Relaxed crystal structures

Ni3VO4(AsO4) (C2/m), relaxed in r2SCAN+U:
{"group": "C2/m", "cell": {"a": 11.34, "b": 5.924, "c": 8.204, "beta": 89.99}, "sites": [["Ni", "2a", 0, 0, 0], ["Ni", "2d", 0, 0.5, 0.5], ["Ni", "8j", 0.1319, 0.2493, 0.7473], ["V", "4i", 0.377, 0, 0.8823], ["As", "4i", 0.1251, 0, 0.383], ["O", "4i", 0.0036, 0, 0.2508], ["O", "4i", 0.247, 0, 0.2647], ["O", "4i", 0.2493, 0, 0.771], ["O", "4i", 0.4987, 0, 0.2537], ["O", "8j", 0.1182, 0.266, 0.9977], ["O", "8j", 0.1212, 0.2363, 0.4981]]}

NiAs2O4 (P42/mbc), relaxed in r2SCAN+U:
{"group": "P4_2/mbc", "cell": {"a": 8.265, "c": 5.641}, "sites": [["Ni", "4d", 0, 0.5, 0.25], ["As", "8h", 0.1848, 0.1709, 0], ["O", "8g", 0.6823, 0.1823, 0.25], ["O", "8h", 0.1083, 0.6368, 0]]}

NiO (P63/mmc), relaxed in r2SCAN+U:
{"group": "P6_3/mmc", "cell": {"a": 2.942, "c": 14.697}, "sites": [["Ni", "2a", 0, 0, 0], ["Ni", "4f", "2/3", "1/3", 0.1648], ["O", "4f", "1/3", "2/3", 0.0825], ["O", "2b", 0, 0, 0.25]]}

NiVO(AsO4) (C2/c), relaxed in r2SCAN+U:
{"group": "C2/c", "cell": {"a": 7.712, "b": 7.845, "c": 7.236, "beta": 121.39}, "sites": [["V", "4a", 0, 0, 0], ["Ni", "4d", 0.25, 0.25, 0.5], ["As", "4e", 0, 0.6192, 0.25], ["O", "4e", 0, 0.1046, 0.25], ["O", "8f", 0.025, 0.7414, 0.075], ["O", "8f", 0.2998, 0.9853, 0.1378]]}

NiVO3 (Cc), relaxed in r2SCAN+U:
{"group": "Cc", "cell": {"a": 8.576, "b": 5.013, "c": 5.35, "beta": 121.79}, "sites": [["Ni", "4a", 0, 0.2464, 0], ["V", "4a", 0.2012, 0.247, 0.6142], ["O", "4a", 0.1218, 0.4345, 0.8045], ["O", "4a", 0.2522, 0.0816, 0.3087], ["O", "4a", 0.447, 0.3812, 0.8136]]}

NiO (P63/mmc), relaxed in r2SCAN+U:
{"group": "P6_3/mmc", "cell": {"a": 2.91, "c": 5.036}, "sites": [["Ni", "2a", 0, 0, 0], ["O", "2c", "1/3", "2/3", 0.25]]}

NiV2O6 (P42/mnm), relaxed in r2SCAN+U:
{"group": "P4_2/mnm", "cell": {"a": 4.558, "c": 8.483}, "sites": [["Ni", "2a", 0, 0, 0], ["V", "4e", 0, 0, 0.3287], ["O", "4f", 0.315, 0.315, 0], ["O", "8j", 0.2955, 0.2955, 0.3191]]}

NiV2O6 (Pbcn), relaxed in r2SCAN+U:
{"group": "Pbcn", "cell": {"a": 13.38, "b": 5.531, "c": 4.788}, "sites": [["Ni", "4c", 0, 0.1626, 0.25], ["V", "8d", 0.1618, 0.319, 0.7443], ["O", "8d", 0.0966, 0.3945, 0.439], ["O", "8d", 0.0829, 0.1254, 0.9004], ["O", "8d", 0.2538, 0.1331, 0.5913]]}

Ni2O(AsO4) (C2/c), relaxed in r2SCAN+U:
{"group": "C2/c", "cell": {"a": 7.557, "b": 7.832, "c": 7.055, "beta": 121.89}, "sites": [["Ni", "4a", 0, 0, 0], ["Ni", "4d", 0.25, 0.25, 0.5], ["As", "4e", 0, 0.6189, 0.25], ["O", "4e", 0, 0.104, 0.25], ["O", "8f", 0.0165, 0.7424, 0.066], ["O", "8f", 0.2981, 0.9805, 0.1435]]}

NiVO(AsO4) (Pnma), relaxed in r2SCAN+U:
{"group": "Pnma", "cell": {"a": 7.333, "b": 6.533, "c": 7.717}, "sites": [["Ni", "4a", 0, 0, 0], ["V", "4c", 0.347, 0.75, 0.2306], ["As", "4c", 0.3856, 0.25, 0.1333], ["O", "4c", 0.0998, 0.75, 0.148], ["O", "4c", 0.8092, 0.75, -0.0121], ["O", "4c", 0.0751, 0.25, 0.4815], ["O", "8d", 0.8723, 0.4525, 0.2309]]}

NiO (Fm-3m), relaxed in HSE06:
{"group": "Fm-3m", "cell": {"a": 4.175}, "sites": [["Ni", "4a", 0, 0, 0], ["O", "4b", 0.5, 0.5, 0.5]]}

NiO (P63/mmc), relaxed in HSE06:
{"group": "P6_3/mmc", "cell": {"a": 2.904, "c": 5.028}, "sites": [["Ni", "2a", 0, 0, 0], ["O", "2c", "1/3", "2/3", 0.25]]}
